Relaxed crystal structures

Nb3AlC2 (P63/mmc), relaxed in r2SCAN:
{"group": "P6_3/mmc", "cell": {"a": 3.113, "c": 19.222}, "sites": [["Nb", "2a", 0, 0, 0], ["Nb", "4f", "1/3", "2/3", 0.1335], ["Al", "2b", 0, 0, 0.25], ["C", "4f", "1/3", "2/3", 0.5688]]}

Ti3NbAl2 (P-3m1), relaxed in r2SCAN:
{"group": "P-3m1", "cell": {"a": 4.58, "c": 5.472}, "sites": [["Ti", "1a", 0, 0, 0], ["Ti", "2d", "1/3", "2/3", 0.2724], ["Nb", "1b", 0, 0, 0.5], ["Al", "2d", "1/3", "2/3", 0.7667]]}

Ti3NbAl2 (P-3m1), relaxed in PBEsol:
{"group": "P-3m1", "cell": {"a": 4.55, "c": 5.42}, "sites": [["Ti", "1a", 0, 0, 0], ["Ti", "2d", "1/3", "2/3", 0.2723], ["Nb", "1b", 0, 0, 0.5], ["Al", "2d", "1/3", "2/3", 0.767]]}

TiGaAl (I41/amd), relaxed in r2SCAN:
{"group": "I4_1/amd", "origin": 2, "cell": {"a": 3.938, "c": 24.096}, "sites": [["Ti", "8e", 0, 0.25, 0.2984], ["Ga", "8e", 0, 0.25, 0.1247], ["Al", "8e", 0, 0.25, 0.7874]]}

TiNb5C4 (C2/m), relaxed in r2SCAN:
{"group": "C2/m", "cell": {"a": 13.643, "b": 3.117, "c": 6.23, "beta": 103.93}, "sites": [["Ti", "2a", 0, 0, 0], ["Nb", "2c", 0, 0, 0.5], ["Nb", "4i", 0.3346, 0, 0.6752], ["Nb", "4i", 0.3356, 0, 0.1557], ["C", "4i", 0.1654, 0, 0.0855], ["C", "4i", 0.497, 0, 0.7507]]}

Ti2PdC (P63/mmc), relaxed in r2SCAN:
{"group": "P6_3/mmc", "cell": {"a": 3.018, "c": 13.258}, "sites": [["Ti", "4f", "1/3", "2/3", 0.5901], ["Pd", "2c", "1/3", "2/3", 0.25], ["C", "2a", 0, 0, 0]]}

TiNb5C4 (R-3m), relaxed in r2SCAN:
{"group": "R-3m", "cell": {"a": 3.147, "c": 44.641}, "sites": [["Ti", "3a", 0, 0, 0], ["Nb", "3b", 0, 0, 0.5], ["Nb", "6c", 0, 0, 0.3879], ["Nb", "6c", 0, 0, 0.1103], ["C", "6c", 0, 0, 0.3049], ["C", "6c", 0, 0, 0.1966]]}
